Relaxed structures: P6/mmm ZrB2(10-11) on Pnma BaCl2(001)

5 cells of ZrB2(10-11) on 2 of BaCl2(001), with [10-1-2] along [1-10]; the film is strained by +3.8% and +0.1% in the plane and −0.2% along its normal. The learned potential PET-MAD placed the film on the substrate, for up to three pairs of terminations. DFT then relaxed up to 6 Å on each side of the interface, with the rest of the substrate held and the rest of the film rigid, and the same atoms of each slab alone.

The interface (60 B, 16 Ba, 32 Cl and 30 Zr atoms), relaxed in r2SCAN+rVV10:
138
Lattice="4.7076 7.8231 0 -4.7076 7.8231 0 0 0 44.8" pbc="T T F"
Cl -1.181 7.705 7.014
Cl 3.527 7.705 7.014
Ba -3.536 5.918 7.693
Ba 1.172 5.918 7.693
Cl 1.17 2.825 7.754
Cl 1.17 10.649 7.754
Cl -1.18 4.966 9.322
Cl -1.18 12.789 9.322
Ba -1.19 9.741 9.606
Ba 3.517 9.741 9.606
Cl -3.536 7.586 10.268
Cl 1.172 7.586 10.268
Cl 1.179 3.673 11.704
Cl 1.179 11.496 11.704
Ba -1.177 5.859 12.215
Ba -1.177 13.682 12.215
Cl -1.177 8.948 12.683
Cl 3.531 8.948 12.683
Cl -3.531 6.699 13.986
Cl 1.177 6.699 13.986
Ba 1.177 1.964 14.454
Ba 1.177 9.787 14.454
Cl -1.177 4.143 14.949
Cl -1.177 11.966 14.949
Cl -1.177 8.054 16.431
Cl 3.531 8.054 16.431
Ba -3.531 5.876 16.926
Ba 1.177 5.876 16.926
Cl 1.177 2.787 17.394
Cl 1.177 10.61 17.394
Cl -1.177 5.036 18.698
Cl -1.177 12.859 18.698
Ba -1.177 9.77 19.166
Ba 3.531 9.771 19.166
Cl -3.517 7.533 19.639
Cl 1.176 7.606 19.768
Cl 1.183 3.847 20.895
Cl 1.176 11.392 20.936
Ba 3.555 5.996 21.513
Ba -1.258 5.841 21.645
Cl -1.44 8.877 22.183
Cl 3.872 8.901 22.184
Cl 1.228 6.275 23.576
Ba 1.177 9.429 23.764
Ba 1.334 3.048 23.87
Cl -0.462 12.237 23.942
Cl -1.663 3.963 24.002
Cl -3.193 7.687 24.896
B 2.895 8.418 26.535
B 1.921 3.708 26.611
B -0.874 5.329 26.608
B -3.8 6.698 26.575
B 0.06 9.949 26.553
Zr -0.394 12.356 26.692
Zr 1.5 6.154 26.765
Zr 2.527 10.879 26.802
Zr 0.562 1.463 26.902
Zr -1.24 7.721 26.852
B 0.214 3.963 27.097
B -2.601 5.517 27.116
B 3.946 7.072 27.073
B 1.164 8.657 27.058
B -1.665 10.234 27.115
B 3.383 6.079 28.541
B -0.392 2.981 28.611
B 0.576 7.655 28.587
B -2.25 9.234 28.58
B 1.484 12.353 28.556
Zr 2.053 3.893 28.987
Zr -0.761 5.459 29.008
Zr -3.571 7.039 28.97
Zr 3.001 8.584 28.981
Zr 0.184 10.147 28.966
B 0.729 1.693 29.314
B 1.676 6.378 29.285
B -1.143 7.952 29.302
B 2.607 11.078 29.296
B -0.213 12.637 29.274
B 0.154 0.718 30.769
B 1.104 5.417 30.768
B -1.73 6.983 30.768
B 2.033 10.114 30.768
B -0.784 11.675 30.759
Zr -0.239 3.202 31.133
Zr 3.536 6.334 31.103
Zr 0.71 7.898 31.124
Zr -2.117 9.462 31.124
Zr 1.641 12.597 31.111
B 2.211 4.141 31.48
B -0.614 5.706 31.48
B -3.438 7.27 31.48
B 3.152 8.835 31.48
B 0.328 10.4 31.48
B 1.635 3.165 32.919
B -1.19 4.73 32.919
B 2.576 7.859 32.919
B -0.248 9.424 32.919
B 0.693 14.118 32.919
Zr 0.312 0.975 33.277
Zr 1.254 5.669 33.277
Zr -1.571 7.234 33.277
Zr 2.195 10.363 33.277
Zr -0.629 11.927 33.277
B -0.079 3.463 33.63
B -2.903 5.028 33.63
B 3.688 6.593 33.63
B 0.863 8.157 33.63
B -1.962 9.722 33.63
B -0.655 2.493 35.092
B 3.111 5.623 35.092
B 0.287 7.187 35.092
B -2.538 8.752 35.092
B 1.228 11.881 35.092
Zr 1.778 3.418 35.401
Zr -1.046 4.983 35.401
Zr -3.871 6.548 35.401
Zr 2.72 8.112 35.401
Zr -0.105 9.677 35.401
B 0.453 1.22 35.801
B 1.395 5.914 35.801
B -1.43 7.478 35.801
B 2.337 10.608 35.801
B -0.488 12.172 35.801
B 0.796 4.91 37.347
B -2.029 6.475 37.347
B 4.562 8.04 37.347
B 1.737 9.604 37.347
B -1.087 11.169 37.347
Zr -0.523 2.721 37.565
Zr 3.243 5.85 37.565
Zr 0.418 7.414 37.565
Zr -2.406 8.979 37.565
Zr 1.36 12.108 37.565
B 1.892 3.598 37.813
B -0.933 5.163 37.813
B -3.757 6.727 37.813
B 2.834 8.292 37.813
B 0.009 9.856 37.813

The strained slab of P6/mmm ZrB2(10-11) alone (60 B and 30 Zr atoms), relaxed in r2SCAN+rVV10:
90
Lattice="4.7076 7.8231 0 -4.7076 7.8231 0 0 0 25.6" pbc="T T F"
B 1.977 3.778 7.194
B -0.847 5.343 7.194
B -3.672 6.907 7.193
B 2.919 8.472 7.194
B 0.095 10.036 7.194
Zr 0.597 1.489 7.395
Zr 1.539 6.183 7.395
Zr -1.286 7.747 7.395
Zr 2.48 10.876 7.395
Zr -0.344 12.441 7.395
B 0.24 4.015 7.697
B -2.584 5.58 7.697
B 4.007 7.144 7.697
B 1.182 8.709 7.697
B -1.643 10.274 7.697
B -0.374 2.993 9.172
B 3.392 6.122 9.172
B 0.568 7.687 9.172
B -2.257 9.252 9.172
B 1.509 12.381 9.172
Zr 2.074 3.92 9.597
Zr -0.75 5.485 9.597
Zr -3.575 7.049 9.597
Zr 3.016 8.614 9.597
Zr 0.191 10.179 9.597
B 0.738 1.713 9.892
B 1.679 6.407 9.892
B -1.146 7.972 9.892
B 2.621 11.101 9.892
B -0.204 12.666 9.892
B 0.163 0.744 11.369
B 1.104 5.438 11.369
B -1.72 7.003 11.369
B 2.046 10.132 11.369
B -0.779 11.697 11.369
Zr -0.231 3.223 11.723
Zr 3.535 6.353 11.723
Zr 0.711 7.917 11.723
Zr -2.114 9.482 11.723
Zr 1.652 12.611 11.723
B 2.217 4.162 12.083
B -0.608 5.727 12.083
B -3.433 7.292 12.083
B 3.158 8.856 12.083
B 0.333 10.421 12.083
B 1.64 3.187 13.521
B -1.184 4.751 13.521
B 2.582 7.88 13.521
B -0.243 9.445 13.521
B 0.699 14.139 13.521
Zr 0.318 0.997 13.879
Zr 1.259 5.69 13.879
Zr -1.565 7.255 13.879
Zr 2.201 10.384 13.879
Zr -0.624 11.949 13.879
B -0.073 3.484 14.232
B -2.898 5.049 14.232
B 3.693 6.614 14.232
B 0.869 8.178 14.232
B -1.956 9.743 14.232
B -0.649 2.515 15.694
B 3.117 5.644 15.694
B 0.292 7.209 15.694
B -2.532 8.773 15.694
B 1.234 11.902 15.694
Zr 1.784 3.44 16.003
Zr -1.041 5.004 16.003
Zr -3.865 6.569 16.003
Zr 2.726 8.133 16.003
Zr -0.099 9.698 16.003
B 0.459 1.241 16.403
B 1.401 5.935 16.403
B -1.424 7.5 16.403
B 2.342 10.629 16.403
B -0.482 12.194 16.403
B -0.14 0.238 17.949
B 0.801 4.932 17.949
B -2.023 6.496 17.949
B 1.743 9.626 17.949
B -1.082 11.19 17.949
Zr -0.517 2.742 18.167
Zr 3.249 5.871 18.167
Zr 0.424 7.436 18.167
Zr -2.401 9 18.167
Zr 1.366 12.13 18.167
B 1.898 3.619 18.415
B -0.927 5.184 18.415
B -3.751 6.748 18.415
B 2.839 8.313 18.415
B 0.015 9.878 18.415
